Relaxed structures: Ni3Sn4 with Zn on 4 of 9 Ni sites

The cell and atoms relaxed within their starting symmetry. The learned potential PET-MAD chose the sites of any additives.

The crystal (Ni5Sn12Zn4), relaxed in r2SCAN:
{"group": "P-1", "cell": {"a": 6.913, "b": 7.363, "c": 8.816, "alpha": 75.82, "beta": 74.5, "gamma": 76.49}, "sites": [["Ni", "1c", 0, 0.5, 0], ["Ni", "2i", 0.3223, 0.1416, 0.3362], ["Ni", "2i", 0.3451, 0.5063, 0.4268], ["Sn", "2i", 0.0066, 0.1813, 0.2169], ["Sn", "2i", 0.0535, 0.2898, 0.55], ["Sn", "2i", 0.2965, 0.4094, 0.7535], ["Sn", "2i", 0.3156, 0.4706, 0.135], ["Sn", "2i", 0.3837, 0.8211, 0.5445], ["Sn", "2i", 0.3868, 0.952, 0.8926], ["Zn", "2i", 0.0105, 0.8142, 0.0954], ["Zn", "2i", 0.2969, 0.8351, 0.2434]]}
